Relaxed structures from a DFT study of W on Cu's site at the extrinsic stacking fault on (111) in Cu (Fm-3m)

They can include metastable forms and reference structures, such as a clean host or a free molecule. Learned potentials proposed many of the starting structures, and made any amorphous part.

A guest at one site (Cu155W), relaxed in r2SCAN:
156
Lattice="7.5852 -4.3793 0 0 8.7586 0 0 0 26.8477" pbc="T T T"
Cu 5.057 -2.92 2.055
Cu 1.264 -0.729 2.053
Cu 3.793 -0.729 2.053
Cu 6.321 -0.73 2.054
Cu 0 1.459 2.053
Cu 2.528 1.46 2.059
Cu 5.056 1.459 2.053
Cu 1.265 3.649 2.053
Cu 3.792 3.649 2.053
Cu 6.321 3.65 2.054
Cu 0 5.839 2.055
Cu 2.528 5.839 2.054
Cu 6.322 -3.647 4.114
Cu 2.528 -1.459 4.116
Cu 5.054 -1.46 4.114
Cu 1.263 0.729 4.115
Cu 3.793 0.729 4.115
Cu 6.32 0.732 4.114
Cu 0.001 2.919 4.116
Cu 2.528 2.921 4.115
Cu 5.056 2.919 4.116
Cu 1.263 5.107 4.114
Cu 3.794 5.107 4.114
Cu 0.003 7.299 4.114
Cu 6.316 -2.187 6.177
Cu 0.002 0.001 6.174
Cu 2.528 -0.001 6.175
Cu 5.055 0.001 6.174
Cu 7.58 0.003 6.177
Cu 1.263 2.19 6.175
Cu 3.794 2.19 6.175
Cu 6.326 2.192 6.177
Cu 2.528 4.377 6.174
Cu 5.062 4.382 6.177
Cu 1.264 6.564 6.177
Cu 3.792 6.564 6.177
Cu 5.057 -2.92 8.246
Cu 7.578 -2.918 8.228
Cu 3.795 -0.737 8.228
Cu 6.318 -0.728 8.245
Cu 2.528 1.46 8.232
Cu 5.064 1.462 8.228
Cu 1.259 3.655 8.228
Cu 3.798 3.655 8.228
Cu 6.324 3.651 8.245
Cu 0 5.839 8.246
Cu 2.528 5.835 8.245
Cu 1.262 8.021 8.228
Cu 2.528 -1.456 10.309
Cu 5.065 -1.465 10.311
Cu 1.245 0.719 10.282
Cu 3.811 0.719 10.282
Cu 6.329 0.725 10.311
Cu 0.003 2.918 10.309
Cu 2.528 2.941 10.282
Cu 5.053 2.918 10.309
Cu 7.577 2.915 10.311
Cu 1.264 5.119 10.311
Cu 3.793 5.119 10.311
Cu 6.313 5.104 10.311
Cu 5.057 -2.92 12.387
Cu 7.551 -2.92 12.387
Cu 3.81 -0.76 12.387
Cu 6.321 -0.73 12.387
W 2.528 1.46 12.387
Cu 5.091 1.46 12.387
Cu 6.321 3.649 12.387
Cu 1.247 3.679 12.387
Cu 3.81 3.679 12.387
Cu 0 5.839 12.387
Cu 2.528 5.839 12.387
Cu 1.247 7.999 12.387
Cu 6.313 -2.185 14.462
Cu 0.003 0.002 14.464
Cu 2.528 -0.022 14.491
Cu 5.053 0.002 14.464
Cu 7.577 0.005 14.462
Cu 1.245 2.2 14.491
Cu 3.811 2.2 14.491
Cu 6.329 2.194 14.462
Cu 2.528 4.375 14.464
Cu 5.065 4.384 14.462
Cu 1.264 6.559 14.462
Cu 3.793 6.559 14.462
Cu 5.057 -2.92 16.527
Cu 7.578 -2.921 16.545
Cu 3.798 -0.735 16.545
Cu 6.324 -0.732 16.528
Cu 2.528 1.46 16.541
Cu 5.064 1.458 16.545
Cu 6.318 3.648 16.528
Cu 1.262 3.657 16.545
Cu 3.795 3.657 16.545
Cu 0 5.839 16.527
Cu 2.528 5.843 16.528
Cu 1.259 8.023 16.545
Cu 2.528 -1.458 18.599
Cu 5.062 -1.462 18.596
Cu 1.263 0.729 18.598
Cu 3.794 0.729 18.598
Cu 6.326 0.727 18.596
Cu 0.002 2.919 18.599
Cu 2.528 2.921 18.598
Cu 5.055 2.919 18.599
Cu 7.58 2.917 18.596
Cu 1.264 5.115 18.596
Cu 3.792 5.115 18.596
Cu 6.316 5.106 18.596
Cu 3.794 -2.187 20.659
Cu 6.322 -2.192 20.659
Cu 0.001 0 20.657
Cu 2.528 -0.001 20.658
Cu 5.056 0 20.657
Cu 1.263 2.19 20.658
Cu 3.793 2.19 20.658
Cu 6.32 2.187 20.659
Cu 0.003 4.379 20.659
Cu 2.528 4.378 20.657
Cu 5.054 4.379 20.659
Cu 1.263 6.571 20.659
Cu 5.057 -2.92 22.718
Cu 1.265 -0.73 22.72
Cu 3.792 -0.73 22.72
Cu 6.321 -0.73 22.719
Cu 0 1.46 22.72
Cu 2.528 1.46 22.714
Cu 5.056 1.46 22.72
Cu 1.264 3.649 22.72
Cu 3.793 3.649 22.72
Cu 6.321 3.649 22.719
Cu 0 5.839 22.718
Cu 2.528 5.839 22.719
Cu 6.32 -3.649 24.779
Cu 2.528 -1.459 24.783
Cu 5.056 -1.461 24.779
Cu 1.265 0.73 24.779
Cu 3.792 0.73 24.779
Cu 6.322 0.731 24.779
Cu 0.001 2.919 24.783
Cu 2.528 2.918 24.779
Cu 5.056 2.919 24.783
Cu 1.263 5.109 24.779
Cu 3.794 5.109 24.779
Cu 0 7.298 24.779
Cu 3.794 -2.19 26.841
Cu 6.32 -2.19 26.841
Cu 0.001 0.001 26.838
Cu 2.528 0.001 26.842
Cu 5.056 0.001 26.838
Cu 1.265 2.189 26.842
Cu 3.792 2.189 26.842
Cu 6.322 2.189 26.841
Cu 0 4.38 26.841
Cu 2.528 4.378 26.838
Cu 5.056 4.38 26.841
Cu 1.263 6.569 26.841

A guest at one site (Cu155W), relaxed in r2SCAN:
156
Lattice="7.5852 -4.3793 0 0 8.7586 0 0 0 26.8477" pbc="T T T"
Cu 7.583 -2.918 2.049
Cu 3.789 -0.728 2.049
Cu 2.531 1.461 2.049
Cu 1.264 3.646 2.049
Cu 6.324 3.651 2.049
Cu 1.264 8.026 2.049
Cu 6.322 -0.729 2.05
Cu 5.057 1.459 2.05
Cu 7.584 1.461 2.05
Cu 3.791 3.65 2.05
Cu 2.529 5.84 2.05
Cu 5.057 5.838 2.05
Cu 6.319 -3.648 4.112
Cu 5.05 -1.456 4.104
Cu 7.583 -1.459 4.112
Cu 1.264 0.73 4.1
Cu 3.794 0.731 4.112
Cu 6.321 0.73 4.116
Cu 2.531 2.92 4.112
Cu 5.063 2.923 4.104
Cu 1.264 5.102 4.104
Cu 3.793 5.109 4.116
Cu 0 7.296 4.112
Cu 2.528 7.296 4.112
Cu 3.787 -2.186 6.18
Cu 6.308 -2.182 6.162
Cu 2.529 0 6.16
Cu 5.051 0.003 6.18
Cu 1.264 2.191 6.16
Cu 3.806 2.197 6.162
Cu 6.326 2.193 6.18
Cu 0.001 4.373 6.18
Cu 2.528 4.373 6.18
Cu 5.063 4.382 6.18
Cu 7.584 4.379 6.16
Cu 1.264 6.554 6.162
Cu 5.045 -2.91 8.239
Cu 7.568 -2.91 8.205
Cu 6.307 -0.725 8.239
Cu 2.546 1.47 8.205
Cu 5.068 1.47 8.239
Cu 3.807 3.654 8.239
Cu 0.003 5.824 8.239
Cu 2.526 5.824 8.239
Cu 1.264 8.009 8.205
Cu 3.782 -0.724 8.25
Cu 1.264 3.637 8.25
Cu 6.332 3.656 8.25
Cu 5.043 -1.452 10.319
Cu 7.554 -1.438 10.32
W 1.264 0.73 10.321
Cu 3.827 0.746 10.32
Cu 6.321 0.73 10.318
Cu 2.56 2.941 10.32
Cu 5.07 2.927 10.319
Cu 7.582 2.882 10.32
Cu 1.264 5.094 10.319
Cu 3.793 5.109 10.318
Cu 6.287 5.126 10.32
Cu 2.531 7.261 10.32
Cu 5.045 -2.909 12.397
Cu 7.568 -2.909 12.433
Cu 3.781 -0.723 12.388
Cu 6.306 -0.725 12.397
Cu 2.546 1.47 12.433
Cu 5.068 1.47 12.397
Cu 1.264 3.636 12.388
Cu 3.808 3.654 12.397
Cu 6.332 3.656 12.388
Cu 0.003 5.824 12.397
Cu 2.525 5.824 12.397
Cu 1.264 8.008 12.433
Cu 3.788 -2.187 14.461
Cu 6.308 -2.182 14.48
Cu 0 0 14.481
Cu 2.529 0 14.481
Cu 5.052 0.002 14.461
Cu 1.264 2.19 14.481
Cu 3.806 2.197 14.48
Cu 6.325 2.193 14.461
Cu 0 4.374 14.461
Cu 2.528 4.374 14.461
Cu 5.061 4.381 14.461
Cu 1.264 6.554 14.48
Cu 7.584 -2.919 16.537
Cu 3.796 -0.732 16.535
Cu 6.32 -0.725 16.536
Cu 2.53 1.46 16.537
Cu 5.061 1.458 16.536
Cu 7.581 1.457 16.536
Cu 6.318 3.647 16.535
Cu 1.264 3.653 16.535
Cu 3.793 3.654 16.536
Cu 2.532 5.836 16.536
Cu 5.052 5.837 16.536
Cu 1.264 8.027 16.537
Cu 6.32 -3.65 18.595
Cu 2.529 -1.46 18.595
Cu 5.058 -1.461 18.592
Cu 1.264 0.73 18.594
Cu 3.793 0.73 18.595
Cu 6.321 0.73 18.602
Cu 0 2.92 18.595
Cu 2.528 2.92 18.595
Cu 5.055 2.919 18.592
Cu 1.264 5.111 18.592
Cu 3.793 5.109 18.602
Cu 0 7.299 18.595
Cu 3.794 -2.188 20.656
Cu 6.32 -2.189 20.657
Cu 0.001 0 20.655
Cu 2.528 0 20.655
Cu 5.056 -0.001 20.656
Cu 1.264 2.189 20.655
Cu 3.793 2.19 20.657
Cu 6.32 2.191 20.656
Cu 0.002 4.38 20.656
Cu 2.527 4.38 20.656
Cu 5.057 4.378 20.656
Cu 1.264 6.568 20.657
Cu 1.264 -0.729 22.715
Cu 3.791 -0.729 22.715
Cu 6.322 -0.729 22.716
Cu 0 1.46 22.715
Cu 2.528 1.46 22.715
Cu 5.057 1.458 22.716
Cu 7.583 1.46 22.716
Cu 1.264 3.648 22.715
Cu 3.791 3.651 22.716
Cu 6.322 3.65 22.715
Cu 2.53 5.839 22.716
Cu 5.056 5.837 22.716
Cu 6.321 -3.65 24.777
Cu 2.529 -1.459 24.777
Cu 5.056 -1.46 24.772
Cu 1.264 0.73 24.777
Cu 3.792 0.729 24.777
Cu 6.321 0.73 24.78
Cu 0.001 2.92 24.777
Cu 2.528 2.92 24.777
Cu 5.057 2.92 24.772
Cu 1.264 5.109 24.772
Cu 3.793 5.109 24.78
Cu 0 7.299 24.777
Cu 3.794 -2.189 26.837
Cu 6.32 -2.189 26.834
Cu 0.001 0 26.837
Cu 2.528 0 26.837
Cu 5.057 -0.002 26.837
Cu 1.264 2.189 26.837
Cu 3.793 2.19 26.834
Cu 6.319 2.191 26.837
Cu 0.002 4.38 26.837
Cu 2.527 4.38 26.837
Cu 5.057 4.377 26.837
Cu 1.264 6.568 26.834

A guest at one site (Cu155W), relaxed in r2SCAN:
156
Lattice="7.5852 -4.3793 0 0 8.7586 0 0 0 26.8477" pbc="T T T"
Cu 5.057 -2.92 2.05
Cu 7.584 -2.918 2.049
Cu 3.792 -0.732 2.049
Cu 6.315 -0.726 2.041
Cu 2.528 1.46 2.039
Cu 5.058 1.461 2.049
Cu 1.262 3.65 2.049
Cu 3.795 3.65 2.049
Cu 6.327 3.653 2.041
Cu 0 5.839 2.05
Cu 2.528 5.832 2.041
Cu 1.265 8.027 2.049
Cu 6.325 -3.647 4.114
Cu 5.053 -1.458 4.114
Cu 7.572 -1.452 4.101
Cu 1.264 0.73 4.101
Cu 3.793 0.73 4.101
Cu 6.317 0.732 4.114
Cu 2.528 2.92 4.101
Cu 5.069 2.927 4.101
Cu 1.264 5.105 4.114
Cu 3.793 5.105 4.114
Cu 0.004 7.301 4.114
Cu 2.528 7.284 4.101
Cu 2.528 -0.021 6.149
Cu 1.246 2.2 6.149
Cu 3.811 2.2 6.149
Cu 6.311 -2.184 6.177
Cu 0.003 0.002 6.18
Cu 5.054 0.002 6.18
Cu 7.575 0.006 6.177
Cu 6.331 2.196 6.177
Cu 2.528 4.376 6.18
Cu 5.067 4.385 6.177
Cu 1.264 6.557 6.177
Cu 3.793 6.557 6.177
Cu 5.057 -2.92 8.249
Cu 0 5.839 8.249
Cu 7.55 -2.919 8.251
Cu 3.81 -0.761 8.251
Cu 6.321 -0.73 8.25
W 2.528 1.46 8.255
Cu 5.092 1.46 8.251
Cu 6.321 3.65 8.25
Cu 1.246 3.68 8.251
Cu 3.811 3.68 8.251
Cu 2.528 5.839 8.25
Cu 1.247 7.998 8.251
Cu 2.528 -1.456 10.33
Cu 5.066 -1.465 10.328
Cu 6.33 0.725 10.328
Cu 0.003 2.918 10.33
Cu 5.054 2.918 10.33
Cu 7.576 2.914 10.328
Cu 1.264 5.12 10.328
Cu 3.793 5.12 10.328
Cu 6.312 5.104 10.328
Cu 1.246 0.719 10.357
Cu 3.811 0.719 10.357
Cu 2.528 2.941 10.357
Cu 5.057 -2.92 12.392
Cu 7.578 -2.918 12.409
Cu 3.795 -0.737 12.409
Cu 6.318 -0.728 12.393
Cu 2.528 1.46 12.406
Cu 5.064 1.461 12.409
Cu 1.259 3.655 12.409
Cu 3.798 3.655 12.409
Cu 6.323 3.651 12.393
Cu 0 5.839 12.392
Cu 2.528 5.836 12.393
Cu 1.262 8.021 12.409
Cu 6.316 -2.186 14.466
Cu 0.002 0.001 14.468
Cu 2.528 -0.001 14.466
Cu 5.055 0.001 14.468
Cu 7.58 0.003 14.466
Cu 1.264 2.19 14.466
Cu 3.793 2.19 14.466
Cu 6.326 2.193 14.466
Cu 2.528 4.377 14.468
Cu 5.062 4.382 14.466
Cu 1.265 6.563 14.466
Cu 3.792 6.563 14.466
Cu 5.057 -2.92 16.536
Cu 1.265 -0.731 16.531
Cu 3.792 -0.731 16.531
Cu 6.321 -0.73 16.53
Cu 0 1.461 16.531
Cu 2.528 1.46 16.532
Cu 5.057 1.461 16.531
Cu 1.263 3.649 16.531
Cu 3.793 3.649 16.531
Cu 6.321 3.65 16.53
Cu 0 5.839 16.536
Cu 2.528 5.839 16.53
Cu 6.321 -3.65 18.591
Cu 2.528 -1.461 18.593
Cu 5.057 -1.459 18.591
Cu 1.264 0.73 18.59
Cu 3.793 0.73 18.59
Cu 6.321 0.729 18.591
Cu -0.001 2.92 18.593
Cu 2.528 2.92 18.59
Cu 5.057 2.92 18.593
Cu 1.265 5.109 18.591
Cu 3.792 5.109 18.591
Cu -0.001 7.3 18.591
Cu 3.794 -2.189 20.652
Cu 6.32 -2.191 20.652
Cu 0.001 0.001 20.652
Cu 2.528 0 20.651
Cu 5.056 0.001 20.652
Cu 1.264 2.189 20.651
Cu 3.792 2.189 20.651
Cu 6.321 2.188 20.652
Cu 0.001 4.381 20.652
Cu 2.528 4.378 20.652
Cu 5.055 4.381 20.652
Cu 1.262 6.569 20.652
Cu 5.057 -2.92 22.716
Cu 1.264 -0.729 22.713
Cu 3.793 -0.729 22.713
Cu 6.321 -0.73 22.708
Cu 0 1.459 22.713
Cu 2.528 1.46 22.711
Cu 5.056 1.459 22.713
Cu 1.265 3.649 22.713
Cu 3.792 3.649 22.713
Cu 6.321 3.649 22.708
Cu 0 5.839 22.716
Cu 2.528 5.839 22.708
Cu 2.528 -1.461 24.771
Cu 5.058 -1.459 24.773
Cu 1.265 0.731 24.773
Cu 3.791 0.731 24.773
Cu 6.321 0.728 24.773
Cu -0.001 2.92 24.771
Cu 2.528 2.918 24.773
Cu 5.057 2.92 24.771
Cu 7.584 2.921 24.773
Cu 1.266 5.11 24.773
Cu 3.791 5.11 24.773
Cu 6.321 5.107 24.773
Cu 3.793 -2.189 26.834
Cu 6.321 -2.191 26.834
Cu 0.003 0.002 26.833
Cu 2.528 -0.002 26.833
Cu 5.054 0.002 26.833
Cu 1.263 2.191 26.833
Cu 3.794 2.191 26.833
Cu 6.321 2.189 26.834
Cu 0.001 4.379 26.834
Cu 2.528 4.376 26.833
Cu 5.056 4.379 26.834
Cu 1.264 6.57 26.834

A guest at one site (Cu155W), relaxed in r2SCAN:
156
Lattice="7.5852 -4.3793 0 0 8.7586 0 0 0 26.8477" pbc="T T T"
Cu 5.057 -2.92 2.059
Cu 7.55 -2.92 2.059
Cu 3.81 -0.761 2.059
Cu 6.321 -0.73 2.059
W 2.528 1.46 2.059
Cu 5.092 1.46 2.059
Cu 6.321 3.649 2.059
Cu 1.246 3.68 2.059
Cu 3.81 3.68 2.059
Cu 0 5.839 2.059
Cu 2.528 5.839 2.059
Cu 1.246 7.998 2.059
Cu 2.528 -1.456 4.129
Cu 5.067 -1.466 4.133
Cu 6.331 0.724 4.133
Cu 0.004 2.917 4.129
Cu 5.053 2.917 4.129
Cu 7.575 2.914 4.133
Cu 1.264 5.121 4.133
Cu 3.792 5.121 4.133
Cu 6.311 5.103 4.133
Cu 1.246 0.719 4.161
Cu 3.811 0.719 4.161
Cu 2.528 2.941 4.161
Cu 3.793 -2.185 6.196
Cu 6.325 -2.192 6.196
Cu 2.528 0 6.209
Cu 5.07 -0.007 6.209
Cu 1.264 2.19 6.209
Cu 3.793 2.19 6.209
Cu 6.317 2.187 6.196
Cu 0.004 4.377 6.196
Cu 2.528 4.394 6.209
Cu 5.053 4.377 6.196
Cu 7.572 4.372 6.209
Cu 1.264 6.573 6.196
Cu 5.057 -2.92 8.259
Cu 7.584 -2.921 8.259
Cu 3.795 -0.73 8.259
Cu 6.327 -0.733 8.268
Cu 2.528 1.46 8.269
Cu 5.058 1.458 8.259
Cu 6.315 3.646 8.268
Cu 1.265 3.651 8.259
Cu 3.792 3.651 8.259
Cu 0 5.839 8.259
Cu 2.528 5.846 8.268
Cu 1.262 8.028 8.259
Cu 6.322 -3.649 10.328
Cu 2.528 -1.456 10.329
Cu 5.056 -1.46 10.328
Cu 1.263 0.729 10.327
Cu 3.794 0.729 10.327
Cu 6.32 0.731 10.328
Cu 0.004 2.917 10.329
Cu 2.528 2.921 10.327
Cu 5.053 2.917 10.329
Cu 1.264 5.108 10.328
Cu 3.793 5.108 10.328
Cu 0.001 7.299 10.328
Cu 5.057 -2.92 12.39
Cu 1.263 -0.729 12.393
Cu 3.793 -0.729 12.393
Cu 6.322 -0.731 12.392
Cu 0 1.459 12.393
Cu 2.528 1.46 12.387
Cu 5.057 1.459 12.393
Cu 1.265 3.65 12.393
Cu 3.792 3.65 12.393
Cu 6.32 3.649 12.392
Cu 0 5.839 12.39
Cu 2.528 5.84 12.392
Cu 3.794 -2.189 14.456
Cu 6.32 -2.191 14.456
Cu 0 0 14.457
Cu 2.528 0.001 14.455
Cu 5.057 0 14.457
Cu 1.265 2.189 14.455
Cu 3.792 2.189 14.455
Cu 6.321 2.188 14.456
Cu 0.001 4.381 14.456
Cu 2.528 4.379 14.457
Cu 5.056 4.381 14.456
Cu 1.262 6.569 14.456
Cu 5.057 -2.92 16.525
Cu 1.264 -0.73 16.522
Cu 3.793 -0.73 16.522
Cu 6.321 -0.73 16.517
Cu 0 1.459 16.522
Cu 2.528 1.46 16.52
Cu 5.057 1.459 16.522
Cu 1.265 3.649 16.522
Cu 3.792 3.649 16.522
Cu 6.321 3.649 16.517
Cu 0 5.839 16.525
Cu 2.528 5.839 16.517
Cu 2.528 -1.461 18.579
Cu 5.058 -1.459 18.581
Cu 1.265 0.731 18.581
Cu 3.791 0.731 18.581
Cu 6.321 0.728 18.581
Cu -0.001 2.92 18.579
Cu 2.528 2.918 18.581
Cu 5.057 2.92 18.579
Cu 7.584 2.921 18.581
Cu 1.266 5.11 18.581
Cu 3.791 5.11 18.581
Cu 6.321 5.107 18.581
Cu 3.793 -2.189 20.642
Cu 6.321 -2.191 20.642
Cu 0.003 0.002 20.641
Cu 2.528 -0.002 20.642
Cu 5.054 0.002 20.641
Cu 1.263 2.191 20.642
Cu 3.794 2.191 20.642
Cu 6.32 2.188 20.642
Cu 0.001 4.379 20.642
Cu 2.528 4.376 20.641
Cu 5.056 4.379 20.642
Cu 1.263 6.57 20.642
Cu 5.057 -2.92 22.705
Cu 7.584 -2.918 22.705
Cu 3.792 -0.732 22.705
Cu 6.315 -0.726 22.696
Cu 2.528 1.46 22.695
Cu 5.058 1.461 22.705
Cu 1.262 3.65 22.705
Cu 3.795 3.65 22.705
Cu 6.327 3.653 22.696
Cu 0 5.839 22.705
Cu 2.528 5.832 22.696
Cu 1.265 8.027 22.705
Cu 6.325 -3.647 24.77
Cu 5.053 -1.458 24.77
Cu 7.572 -1.452 24.756
Cu 1.264 0.73 24.757
Cu 3.793 0.73 24.757
Cu 6.317 0.732 24.77
Cu 2.528 2.92 24.757
Cu 5.07 2.927 24.756
Cu 1.264 5.105 24.77
Cu 3.793 5.105 24.77
Cu 0.004 7.301 24.77
Cu 2.528 7.284 24.756
Cu 6.311 -2.184 26.832
Cu 0.004 0.002 26.836
Cu 2.528 -0.022 26.804
Cu 5.053 0.002 26.836
Cu 7.575 0.006 26.832
Cu 1.245 2.201 26.804
Cu 3.811 2.201 26.804
Cu 6.331 2.196 26.832
Cu 2.528 4.375 26.836
Cu 5.067 4.385 26.832
Cu 1.264 6.557 26.832
Cu 3.792 6.557 26.832

A guest at one site (Cu155W), relaxed in r2SCAN:
156
Lattice="7.5852 -4.3793 0 0 8.7586 0 0 0 26.8477" pbc="T T T"
Cu 5.061 -2.922 2.065
Cu 1.283 -0.741 2.097
Cu 3.803 -0.736 2.069
Cu 6.321 -0.718 2.069
Cu 0 1.481 2.097
Cu 2.525 1.458 2.065
Cu 5.046 1.454 2.069
Cu 3.782 3.643 2.069
Cu 6.302 3.639 2.097
Cu 1.264 3.661 2.069
Cu 0 5.843 2.065
Cu 2.539 5.833 2.069
Cu 6.321 -3.649 4.144
Cu 2.541 -1.467 4.145
Cu 5.061 -1.462 4.131
Cu 1.264 0.73 4.144
Cu 3.789 0.728 4.131
Cu 6.321 0.734 4.131
Cu 0 2.934 4.145
Cu 2.524 2.917 4.131
Cu 5.044 2.912 4.145
Cu 1.264 5.114 4.131
Cu 3.796 5.107 4.131
Cu 0 7.299 4.144
Cu 3.799 -2.193 6.205
Cu 6.322 -2.188 6.196
Cu 0 0 6.206
Cu 2.53 -0.002 6.196
Cu 5.057 0 6.196
Cu 1.263 2.191 6.196
Cu 3.786 2.186 6.205
Cu 6.319 2.189 6.196
Cu 0 4.386 6.205
Cu 2.528 4.379 6.196
Cu 5.056 4.378 6.196
Cu 1.266 6.569 6.196
Cu 5.06 -2.921 8.259
Cu 1.266 -0.731 8.259
Cu 3.792 -0.729 8.258
Cu 6.32 -0.731 8.258
Cu 0 1.462 8.259
Cu 2.525 1.458 8.259
Cu 5.058 1.459 8.258
Cu 1.265 3.649 8.258
Cu 6.319 3.648 8.259
Cu 3.793 3.651 8.258
Cu 0 5.843 8.259
Cu 2.527 5.839 8.258
Cu 6.323 -3.65 10.325
Cu 2.53 -1.461 10.326
Cu 5.055 -1.461 10.324
Cu 1.263 0.729 10.325
Cu 3.792 0.732 10.324
Cu 6.323 0.729 10.324
Cu 0 2.921 10.326
Cu 2.53 2.918 10.324
Cu 5.055 2.919 10.326
Cu 1.262 5.109 10.324
Cu 3.793 5.111 10.324
Cu 0 7.301 10.325
Cu 5.058 -2.92 12.389
Cu 1.264 -0.73 12.388
Cu 3.793 -0.728 12.388
Cu 6.319 -0.73 12.388
Cu 0 1.46 12.388
Cu 2.527 1.459 12.389
Cu 5.058 1.458 12.388
Cu 1.266 3.649 12.388
Cu 6.321 3.649 12.388
Cu 3.792 3.651 12.388
Cu 0 5.841 12.389
Cu 2.527 5.838 12.388
Cu 3.793 -2.19 14.448
Cu 3.793 2.19 14.448
Cu 0 4.379 14.448
Cu 6.321 -2.19 14.454
Cu 0 0 14.451
Cu 2.528 -0.001 14.454
Cu 5.057 0 14.456
Cu 1.264 2.19 14.454
Cu 6.321 2.19 14.454
Cu 2.528 4.379 14.456
Cu 5.057 4.379 14.454
Cu 1.265 6.569 14.454
Cu 5.056 -2.919 16.516
Cu 1.263 -0.729 16.518
Cu 3.792 -0.732 16.518
Cu 6.323 -0.729 16.518
Cu 0 1.458 16.518
Cu 2.529 1.46 16.516
Cu 5.055 1.461 16.518
Cu 3.793 3.647 16.518
Cu 1.262 3.65 16.518
Cu 6.322 3.65 16.518
Cu 0 5.838 16.516
Cu 2.53 5.84 16.518
Cu 6.319 -3.648 18.577
Cu 2.525 -1.458 18.577
Cu 5.058 -1.46 18.578
Cu 1.266 0.731 18.577
Cu 3.792 0.729 18.578
Cu 6.32 0.731 18.578
Cu 0 2.916 18.577
Cu 2.527 2.92 18.578
Cu 5.06 2.921 18.577
Cu 1.265 5.11 18.578
Cu 3.793 5.108 18.578
Cu 0 7.297 18.577
Cu 3.787 -2.186 20.632
Cu 6.319 -2.189 20.641
Cu 0 0 20.631
Cu 2.53 0.002 20.641
Cu 5.057 0 20.642
Cu 1.266 2.19 20.641
Cu 3.799 2.193 20.632
Cu 6.322 2.188 20.641
Cu 0 4.372 20.632
Cu 2.528 4.379 20.642
Cu 5.056 4.381 20.641
Cu 1.263 6.567 20.641
Cu 5.044 -2.912 22.692
Cu 1.264 -0.73 22.692
Cu 3.789 -0.728 22.705
Cu 6.321 -0.734 22.705
Cu 0 1.46 22.692
Cu 2.541 1.467 22.692
Cu 5.061 1.462 22.705
Cu 1.264 3.645 22.705
Cu 6.321 3.649 22.692
Cu 3.796 3.652 22.705
Cu 0 5.824 22.692
Cu 2.524 5.841 22.705
Cu 6.302 -3.639 24.74
Cu 1.283 0.741 24.74
Cu 0 7.277 24.74
Cu 2.525 -1.458 24.772
Cu 5.046 -1.454 24.768
Cu 3.803 0.736 24.768
Cu 6.321 0.718 24.768
Cu 0 2.915 24.772
Cu 2.539 2.925 24.768
Cu 5.061 2.922 24.772
Cu 1.264 5.097 24.768
Cu 3.782 5.115 24.768
Cu 3.793 -2.19 26.842
Cu 6.303 -2.159 26.842
W 0 0 26.843
Cu 2.564 0 26.842
Cu 5.057 0 26.842
Cu 1.282 2.22 26.842
Cu 3.792 2.19 26.842
Cu 6.303 2.159 26.842
Cu 0 4.38 26.842
Cu 2.528 4.379 26.842
Cu 5.021 4.379 26.842
Cu 1.282 6.538 26.842
